Relaxed structures: LaCuCdAs2

In LaCuCdAs2, one Cu atom in 6 was replaced by Mg or Zn. All runs used one cell of 30 atoms, in which the atoms and the lattice relaxed.

LaCuCdAs2 (P3m1), relaxed in PBEsol (our DFT code):
{"group": "P3m1", "cell": {"a": 4.255, "c": 7.103}, "sites": [["As", "1b", "1/3", "2/3", 0.7481], ["As", "1c", "2/3", "1/3", 0.2421], ["Cd", "1c", "2/3", "1/3", 0.6088], ["Cu", "1b", "1/3", "2/3", 0.3089], ["La", "1a", 0, 0, 0.9992]]}

LaCuCdAs2 (P3m1), relaxed in HSE06 (VASP):
{"group": "P3m1", "cell": {"a": 4.308, "c": 7.242}, "sites": [["As", "1b", "1/3", "2/3", 0.7538], ["As", "1c", "2/3", "1/3", 0.243], ["Cd", "1c", "2/3", "1/3", 0.6081], ["Cu", "1b", "1/3", "2/3", 0.3025], ["La", "1a", 0, 0, 0.9997]]}

Mg substituting for Cu in LaCuCdAs2 (P3m1), 1 in 6, relaxed in r2SCAN (our DFT code):
{"group": "P31m", "cell": {"a": 7.439, "c": 14.759}, "sites": [["As", "1a", 0, 0, 0.3674], ["As", "1a", 0, 0, 0.877], ["As", "2b", "1/3", "2/3", 0.3812], ["As", "2b", "1/3", "2/3", 0.8756], ["As", "3c", 0, 0.3343, 0.6243], ["As", "3c", 0, 0.3403, 0.1233], ["Cd", "3c", 0, 0.3327, 0.8032], ["Cd", "3c", 0, 0.352, 0.3054], ["Cu", "1a", 0, 0, 0.6425], ["Cu", "2b", "1/3", "2/3", 0.1419], ["Cu", "2b", "1/3", "2/3", 0.6453], ["La", "3c", 0, 0.6667, 0.9963], ["La", "3c", 0, 0.6679, 0.5017], ["Mg", "1a", 0, 0, 0.184]]}

Mg substituting for Cu in LaCuCdAs2 (P3m1), 1 in 6, relaxed in PBEsol (our DFT code):
{"group": "P31m", "cell": {"a": 7.375, "c": 14.451}, "sites": [["As", "1a", 0, 0, 0.1251], ["As", "1a", 0, 0, 0.6304], ["As", "2b", "1/3", "2/3", 0.1256], ["As", "2b", "1/3", "2/3", 0.6191], ["As", "3c", 0, 0.6579, 0.8785], ["As", "3c", 0, 0.6659, 0.3769], ["Cd", "3c", 0, 0.6504, 0.6939], ["Cd", "3c", 0, 0.6668, 0.1961], ["Cu", "1a", 0, 0, 0.354], ["Cu", "2b", "1/3", "2/3", 0.3516], ["Cu", "2b", "1/3", "2/3", 0.857], ["La", "3c", 0, 0.3324, 0.0046], ["La", "3c", 0, 0.3325, 0.4983], ["Mg", "1a", 0, 0, 0.8177]]}

Mg substituting for Cu in LaCuCdAs2 (P3m1), 1 in 6, relaxed in HSE06 (VASP):
{"group": "P31m", "cell": {"a": 7.473, "c": 14.629}, "sites": [["As", "1a", 0, 0, 0.1232], ["As", "1a", 0, 0, 0.6322], ["As", "2b", "1/3", "2/3", 0.1246], ["As", "2b", "1/3", "2/3", 0.6187], ["As", "3c", 0, 0.6619, 0.8783], ["As", "3c", 0, 0.666, 0.3781], ["Cd", "3c", 0, 0.6491, 0.6944], ["Cd", "3c", 0, 0.6675, 0.1969], ["Cu", "1a", 0, 0, 0.3538], ["Cu", "2b", "1/3", "2/3", 0.351], ["Cu", "2b", "1/3", "2/3", 0.8563], ["La", "3c", 0, 0.3327, 0.4984], ["La", "3c", 0, 0.3335, 0.0041], ["Mg", "1a", 0, 0, 0.8178]]}

Zn substituting for Cu in LaCuCdAs2 (P3m1), 1 in 6, relaxed in r2SCAN (our DFT code):
{"group": "P31m", "cell": {"a": 7.419, "c": 14.708}, "sites": [["As", "1a", 0, 0, 0.1214], ["As", "1a", 0, 0, 0.6374], ["As", "2b", "1/3", "2/3", 0.123], ["As", "2b", "1/3", "2/3", 0.6205], ["As", "3c", 0, 0.6648, 0.8754], ["As", "3c", 0, 0.6652, 0.3761], ["Cd", "3c", 0, 0.6514, 0.6944], ["Cd", "3c", 0, 0.6674, 0.1967], ["Cu", "1a", 0, 0, 0.3596], ["Cu", "2b", "1/3", "2/3", 0.3561], ["Cu", "2b", "1/3", "2/3", 0.8521], ["La", "3c", 0, 0.3308, 0.4999], ["La", "3c", 0, 0.3335, 0.0019], ["Zn", "1a", 0, 0, 0.8238]]}

Zn substituting for Cu in LaCuCdAs2 (P3m1), 1 in 6, relaxed in PBEsol (our DFT code):
{"group": "P31m", "cell": {"a": 7.352, "c": 14.398}, "sites": [["As", "1a", 0, 0, 0.3638], ["As", "1a", 0, 0, 0.8773], ["As", "2b", "1/3", "2/3", 0.3788], ["As", "2b", "1/3", "2/3", 0.8758], ["As", "3c", 0, 0.3347, 0.6227], ["As", "3c", 0, 0.3363, 0.123], ["Cd", "3c", 0, 0.3327, 0.804], ["Cd", "3c", 0, 0.3466, 0.3061], ["Cu", "1a", 0, 0, 0.6437], ["Cu", "2b", "1/3", "2/3", 0.1505], ["Cu", "2b", "1/3", "2/3", 0.6466], ["La", "3c", 0, 0.6666, 0.9975], ["La", "3c", 0, 0.6689, 0.4998], ["Zn", "1a", 0, 0, 0.1737]]}

Zn substituting for Cu in LaCuCdAs2 (P3m1), 1 in 6, relaxed in HSE06 (VASP):
{"group": "P31m", "cell": {"a": 7.454, "c": 14.596}, "sites": [["As", "1a", 0, 0, 0.121], ["As", "1a", 0, 0, 0.637], ["As", "2b", "1/3", "2/3", 0.1229], ["As", "2b", "1/3", "2/3", 0.6203], ["As", "3c", 0, 0.6652, 0.3782], ["As", "3c", 0, 0.6658, 0.8769], ["Cd", "3c", 0, 0.6518, 0.6941], ["Cd", "3c", 0, 0.6677, 0.1968], ["Cu", "1a", 0, 0, 0.3567], ["Cu", "2b", "1/3", "2/3", 0.3535], ["Cu", "2b", "1/3", "2/3", 0.8503], ["La", "3c", 0, 0.3312, 0.5], ["La", "3c", 0, 0.3338, 0.0024], ["Zn", "1a", 0, 0, 0.8249]]}
